Relaxed point defects in CrTiZr30N33O15 (P1)

Each is one defect in a periodic cell, named by the atoms that it adds and removes. Nearby atoms may have rearranged, and its site needn't be the most stable one. Unless it was free, the lattice is the bulk crystal's, which may come from another functional.

One N vacancy (CrN32O15TiZr30, net moment 4 μB), relaxed in r2SCAN:
79
Lattice="0.0342 10.0766 0.0111 0.0252 -0.012 10.1171 10.1801 -0.0425 20.2488" pbc="T T T"
Zr 0.424 4.999 2.458
N 1.313 1.074 3.47
N 1.559 3.839 3.92
O 1.159 6.619 3.863
Zr 0.119 2.479 4.638
Zr 2.464 0.275 5.058
N 1.566 8.863 6.156
N 1.095 1.566 6.276
O 1.272 6.1 6.543
Zr 0.393 0 7.534
Zr 2.503 2.513 7.545
Zr 2.659 7.543 7.578
N 1.293 3.969 8.495
N 3.861 9.044 8.513
O 3.996 3.466 8.928
O 1.152 8.522 8.915
N 1.578 1.204 8.991
N 3.57 6.235 9.001
Zr 0.099 2.575 9.747
Zr 2.533 4.688 10.129
Zr 2.622 9.8 10.112
Zr 5.102 2.449 10.515
N 1.607 6.251 11.238
N 3.531 1.208 11.337
N 1.096 3.487 11.297
N 4.052 8.488 11.306
O 3.853 3.933 11.632
O 1.293 8.994 11.61
Zr 4.746 9.977 12.517
Cr 2.45 2.49 12.601
Zr 2.636 7.529 12.648
Zr 5.448 4.982 12.69
N 3.872 6.11 13.595
O 6.386 8.955 13.644
N 6.068 3.335 14.036
N 6.642 6.18 14.033
N 3.653 8.938 14.051
Zr 5.097 7.495 14.798
Zr 2.642 5.274 15.134
Zr 7.635 4.707 15.166
Ti 5.308 2.693 15.674
N 6.629 1.233 16.231
N 3.685 3.788 16.257
O 6.243 8.516 16.339
N 4.068 6.591 16.391
O 3.942 1.112 16.494
N 6.36 3.926 16.734
Zr 5.475 0 17.695
Zr 7.598 2.454 17.71
Zr 4.734 5.028 17.665
Zr 7.749 7.535 17.698
O 8.949 1.031 18.702
O 6.362 6.069 18.694
N 6.173 1.537 18.997
N 9.123 6.563 18.997
N 8.653 3.786 19.102
N 6.665 8.837 19.081
Zr 5.101 7.571 19.835
Zr 7.601 0.257 20.222
Zr 7.706 5.29 20.247
Zr 10.165 7.461 20.588
N 8.689 8.831 21.32
O 9.064 1.518 21.411
N 6.645 3.79 21.379
O 6.226 6.549 21.406
N 6.36 1.001 21.779
N 8.966 6.045 21.788
Zr 9.844 -0.02 22.787
Zr 7.56 2.428 22.779
Zr 7.774 7.512 22.75
O 8.937 3.914 23.759
N 8.683 1.17 24.149
N 9.161 8.476 24.055
Zr 7.735 9.754 25.279
Zr 10.171 7.556 25.644
N 8.678 6.186 26.369
O 9.109 3.433 26.467
N 8.98 8.984 26.855
Zr 9.841 4.973 27.845
